Relaxed structures: F-43m LiZnP(110) on P63/mmc WSe2(0001)

4 cells of LiZnP(110) on 10 of WSe2(0001), with [001] along [1-100]; the film is strained by +2.5% and +0.4% in the plane and −0.4% along its normal. The learned potential PET-MAD placed the film on the substrate, for up to three pairs of terminations. DFT then relaxed up to 6 Å on each side of the interface, with the rest of the substrate held and the rest of the film rigid, and the same atoms of each slab alone.

The interface (44 Li, 44 P, 80 Se, 40 W and 44 Zn atoms), relaxed in r2SCAN+rVV10:
252
Lattice="0 5.7146 0 -16.4966 0 0 0 0 60.48" pbc="T T F"
Se -14.841 0.946 7.029
Se -11.541 0.946 7.029
Se -8.242 0.946 7.029
Se -4.942 0.946 7.029
Se -1.643 0.946 7.029
Se -16.49 3.803 7.029
Se -13.191 3.803 7.029
Se -9.892 3.803 7.029
Se -6.592 3.803 7.029
Se -3.293 3.803 7.029
W -16.493 1.898 8.693
W -13.194 1.898 8.693
W -9.894 1.898 8.693
W -6.595 1.898 8.693
W -3.296 1.898 8.693
W -14.843 4.755 8.693
W -11.544 4.755 8.693
W -8.245 4.755 8.693
W -4.945 4.755 8.693
W -1.646 4.755 8.693
Se -14.843 0.945 10.353
Se -11.544 0.945 10.353
Se -8.245 0.945 10.353
Se -4.945 0.945 10.353
Se -1.646 0.945 10.353
Se -16.493 3.803 10.353
Se -13.193 3.803 10.353
Se -9.894 3.803 10.353
Se -6.595 3.803 10.353
Se -3.296 3.803 10.353
Se -13.197 1.905 13.669
Se -9.898 1.905 13.669
Se -6.599 1.905 13.669
Se -3.299 1.905 13.669
Se 0 1.905 13.669
Se -14.847 4.762 13.669
Se -11.548 4.762 13.669
Se -8.248 4.762 13.669
Se -4.949 4.762 13.669
Se -1.65 4.762 13.669
W -14.847 0.952 15.336
W -11.548 0.952 15.336
W -8.248 0.952 15.336
W -4.949 0.952 15.336
W -1.65 0.952 15.336
W -13.197 3.81 15.336
W -9.898 3.81 15.336
W -6.599 3.81 15.336
W -3.299 3.81 15.336
W 0 3.81 15.336
Se -13.197 1.905 17.002
Se -9.898 1.905 17.002
Se -6.599 1.905 17.002
Se -3.299 1.905 17.002
Se 0 1.905 17.002
Se -14.847 4.762 17.002
Se -11.548 4.762 17.002
Se -8.248 4.762 17.002
Se -4.949 4.762 17.002
Se -1.65 4.762 17.002
Se -14.847 0.952 20.211
Se -11.548 0.952 20.211
Se -8.248 0.952 20.211
Se -4.949 0.952 20.211
Se -1.65 0.952 20.211
Se -13.197 3.81 20.211
Se -9.898 3.81 20.211
Se -6.599 3.81 20.211
Se -3.299 3.81 20.211
Se 0 3.81 20.211
W -13.197 1.905 21.877
W -9.898 1.905 21.877
W -6.599 1.905 21.877
W -3.299 1.905 21.877
W 0 1.905 21.877
W -14.847 4.762 21.877
W -11.548 4.762 21.877
W -8.248 4.762 21.877
W -4.949 4.762 21.877
W -1.65 4.762 21.877
Se -14.847 0.952 23.544
Se -11.548 0.952 23.544
Se -8.248 0.952 23.544
Se -4.949 0.952 23.544
Se -1.65 0.952 23.544
Se -13.197 3.81 23.544
Se -9.898 3.81 23.544
Se -6.599 3.81 23.544
Se -3.299 3.81 23.544
Se 0 3.81 23.544
Se -13.193 1.92 26.774
Se -9.891 1.915 26.779
Se -6.594 1.909 26.783
Se -3.299 1.911 26.781
Se -0.001 1.917 26.776
Se -4.946 4.749 26.804
Se -14.845 4.769 26.779
Se -11.543 4.766 26.783
Se -8.245 4.754 26.799
Se -1.648 4.758 26.793
W -14.845 0.967 28.435
W -11.544 0.965 28.437
W -8.245 0.957 28.443
W -4.946 0.953 28.444
W -1.647 0.96 28.44
W -13.196 3.819 28.449
W -16.485 3.814 28.455
W -9.905 3.809 28.461
W -6.599 3.797 28.472
W -3.289 3.8 28.469
Se -16.494 1.903 30.114
Se -13.194 1.908 30.112
Se -9.895 1.899 30.115
Se -6.596 1.887 30.117
Se -3.296 1.89 30.116
Se -14.838 4.79 30.108
Se -11.556 4.787 30.113
Se -8.257 4.77 30.126
Se -4.943 4.764 30.129
Se -1.633 4.776 30.122
Li -13.04 4.587 32.989
Li -8.893 4.585 32.958
Li -4.811 4.582 32.958
Li -0.719 4.586 32.966
P -15.118 3.074 33.291
P -10.982 3.074 33.296
P -6.862 3.076 33.31
P -2.749 3.075 33.308
Zn -13.051 1.994 33.706
Zn -8.925 1.997 33.731
Zn -4.805 1.997 33.743
Zn -0.682 1.996 33.721
P -13.052 0.176 35.248
P -0.679 0.172 35.249
Zn -15.113 4.462 35.247
P -8.928 0.17 35.252
P -4.804 0.168 35.255
Li -15.113 1.575 35.337
Li -10.991 1.573 35.341
Li -2.74 1.569 35.349
Zn -10.992 4.462 35.252
Zn -6.868 4.462 35.265
Zn -2.738 4.462 35.262
Li -6.867 1.568 35.352
Zn -13.053 1.644 37.298
Zn -8.93 1.641 37.299
Zn -4.803 1.641 37.3
Zn -0.677 1.642 37.298
P -15.113 3.067 37.304
P -10.991 3.066 37.305
P -6.867 3.065 37.31
P -2.74 3.065 37.309
Li -13.053 4.478 37.28
Li -8.93 4.475 37.284
Li -4.803 4.473 37.286
Li -0.678 4.476 37.282
P -13.052 0.201 39.293
P -8.928 0.201 39.293
P -4.804 0.201 39.293
P -0.679 0.201 39.293
Li -15.114 1.612 39.293
Li -10.99 1.612 39.293
Li -6.866 1.612 39.293
Li -2.742 1.612 39.293
Zn -15.114 4.488 39.293
Zn -10.99 4.488 39.293
Zn -6.866 4.488 39.293
Zn -2.741 4.488 39.293
Zn -13.052 1.631 41.297
Zn -8.928 1.631 41.297
Zn -4.804 1.631 41.297
Zn -0.679 1.631 41.297
P -15.114 3.058 41.297
P -10.99 3.058 41.297
P -6.866 3.058 41.297
P -2.742 3.058 41.297
Li -13.052 4.469 41.297
Li -8.928 4.469 41.297
Li -4.804 4.469 41.297
Li -0.679 4.469 41.297
P -13.052 0.201 43.301
P -8.928 0.201 43.301
P -4.804 0.201 43.301
P -0.679 0.201 43.301
Li -15.114 1.612 43.301
Li -10.99 1.612 43.301
Li -6.866 1.612 43.301
Li -2.742 1.612 43.301
Zn -15.114 4.488 43.301
Zn -10.99 4.488 43.301
Zn -6.866 4.488 43.301
Zn -2.741 4.488 43.301
Zn -13.052 1.631 45.305
Zn -8.928 1.631 45.305
Zn -4.804 1.631 45.305
Zn -0.679 1.631 45.305
P -15.114 3.058 45.305
P -10.99 3.058 45.305
P -6.866 3.058 45.305
P -2.742 3.058 45.305
Li -13.052 4.469 45.305
Li -8.928 4.469 45.305
Li -4.804 4.469 45.305
Li -0.679 4.469 45.305
P -13.052 0.201 47.309
P -8.928 0.201 47.309
P -4.804 0.201 47.309
P -0.679 0.201 47.309
Li -15.114 1.612 47.309
Li -10.99 1.612 47.309
Li -6.866 1.612 47.309
Li -2.742 1.612 47.309
Zn -15.114 4.488 47.309
Zn -10.99 4.488 47.309
Zn -6.866 4.488 47.309
Zn -2.741 4.488 47.309
Zn -13.052 1.645 49.297
Zn -8.927 1.645 49.297
Zn -4.803 1.645 49.297
Zn -0.679 1.645 49.297
P -15.113 3.063 49.287
P -10.989 3.063 49.287
P -6.865 3.063 49.287
P -2.741 3.063 49.287
Li -13.05 4.472 49.302
Li -8.926 4.472 49.302
Li -4.801 4.472 49.302
Li -0.677 4.472 49.302
Li -15.113 1.56 51.237
Li -10.989 1.56 51.237
Li -6.865 1.56 51.237
Li -2.741 1.56 51.237
P -13.051 0.162 51.338
P -8.927 0.162 51.338
P -4.803 0.162 51.338
P -0.678 0.162 51.338
Zn -15.113 4.442 51.33
Zn -10.988 4.442 51.33
Zn -6.864 4.442 51.33
Zn -2.74 4.442 51.33
Zn -13.051 1.98 52.874
Zn -8.927 1.98 52.874
Zn -4.803 1.98 52.874
Zn -0.679 1.98 52.874
P -15.113 3.06 53.308
P -10.989 3.06 53.308
P -6.865 3.06 53.308
P -2.741 3.06 53.308
Li -13.05 4.537 53.499
Li -8.926 4.537 53.499
Li -4.802 4.537 53.499
Li -0.678 4.537 53.499

The strained slab of F-43m LiZnP(110) alone (44 Li, 44 P and 44 Zn atoms), relaxed in r2SCAN+rVV10:
132
Lattice="0 5.7146 0 -16.4966 0 0 0 0 33.6" pbc="T T F"
Li -13.053 4.561 6.561
Li -8.929 4.561 6.561
Li -4.804 4.561 6.561
Li -0.681 4.561 6.561
P -15.114 3.073 6.77
P -10.99 3.073 6.771
P -6.866 3.073 6.771
P -2.742 3.073 6.771
Zn -13.052 1.997 7.236
Zn -8.928 1.997 7.236
Zn -4.804 1.997 7.236
Zn -0.68 1.997 7.235
P -13.052 0.174 8.765
P -8.928 0.174 8.765
P -4.804 0.174 8.765
P -0.679 0.174 8.765
Li -15.114 1.574 8.843
Li -10.99 1.573 8.843
Li -6.866 1.574 8.843
Li -2.742 1.573 8.843
Zn -10.99 4.45 8.752
Zn -6.866 4.45 8.752
Zn -2.741 4.45 8.752
Zn -15.114 4.45 8.751
Zn -13.052 1.644 10.805
Zn -8.928 1.644 10.805
Zn -4.804 1.644 10.805
Zn -0.68 1.644 10.805
P -15.114 3.067 10.808
P -10.99 3.067 10.808
P -6.866 3.067 10.808
P -2.742 3.067 10.808
Li -13.052 4.476 10.79
Li -8.928 4.475 10.791
Li -4.804 4.476 10.791
Li -0.679 4.476 10.79
P -13.052 0.204 12.793
P -8.928 0.204 12.793
P -4.804 0.204 12.793
P -0.68 0.204 12.793
Li -15.114 1.615 12.793
Li -10.99 1.615 12.793
Li -6.866 1.615 12.793
Li -2.742 1.615 12.793
Zn -15.114 4.491 12.793
Zn -10.99 4.491 12.793
Zn -6.866 4.491 12.793
Zn -2.742 4.491 12.793
Zn -13.052 1.634 14.797
Zn -8.928 1.634 14.797
Zn -4.804 1.634 14.797
Zn -0.679 1.634 14.797
P -15.114 3.062 14.797
P -10.99 3.062 14.797
P -6.866 3.062 14.797
P -2.742 3.062 14.797
Li -13.052 4.472 14.797
Li -8.928 4.472 14.797
Li -4.804 4.472 14.797
Li -0.68 4.472 14.797
P -13.052 0.204 16.8
P -8.928 0.204 16.8
P -4.804 0.204 16.8
P -0.68 0.204 16.8
Li -15.114 1.615 16.8
Li -10.99 1.615 16.8
Li -6.866 1.615 16.8
Li -2.742 1.615 16.8
Zn -15.114 4.491 16.8
Zn -10.99 4.491 16.8
Zn -6.866 4.491 16.8
Zn -2.742 4.491 16.8
Zn -13.052 1.634 18.804
Zn -8.928 1.634 18.804
Zn -4.804 1.634 18.804
Zn -0.679 1.634 18.804
P -15.114 3.062 18.804
P -10.99 3.062 18.804
P -6.866 3.062 18.804
P -2.742 3.062 18.804
Li -13.052 4.472 18.804
Li -8.928 4.472 18.804
Li -4.804 4.472 18.804
Li -0.68 4.472 18.804
P -13.052 0.204 20.808
P -8.928 0.204 20.808
P -4.804 0.204 20.808
P -0.68 0.204 20.808
Li -15.114 1.615 20.808
Li -10.99 1.615 20.808
Li -6.866 1.615 20.808
Li -2.742 1.615 20.808
Zn -15.114 4.491 20.808
Zn -10.99 4.491 20.808
Zn -6.866 4.491 20.808
Zn -2.742 4.491 20.808
Zn -13.052 1.648 22.796
Zn -8.927 1.648 22.796
Zn -4.803 1.648 22.796
Zn -0.679 1.648 22.796
P -15.114 3.067 22.787
P -10.989 3.067 22.787
P -6.865 3.067 22.787
P -2.741 3.067 22.787
Li -13.05 4.475 22.802
Li -8.926 4.475 22.802
Li -4.802 4.475 22.802
Li -0.678 4.475 22.802
Li -15.113 1.564 24.736
Li -10.989 1.564 24.736
Li -6.865 1.564 24.736
Li -2.741 1.564 24.736
P -13.051 0.165 24.837
P -8.927 0.165 24.837
P -4.803 0.165 24.837
P -0.678 0.165 24.837
Zn -15.113 4.446 24.829
Zn -10.989 4.446 24.829
Zn -6.864 4.446 24.829
Zn -2.74 4.446 24.829
Zn -13.051 1.983 26.373
Zn -8.927 1.983 26.373
Zn -4.803 1.983 26.373
Zn -0.679 1.983 26.373
P -15.113 3.063 26.807
P -10.989 3.063 26.807
P -6.865 3.063 26.807
P -2.741 3.063 26.807
Li -13.051 4.54 26.999
Li -8.926 4.54 26.999
Li -4.802 4.54 26.999
Li -0.678 4.54 26.999
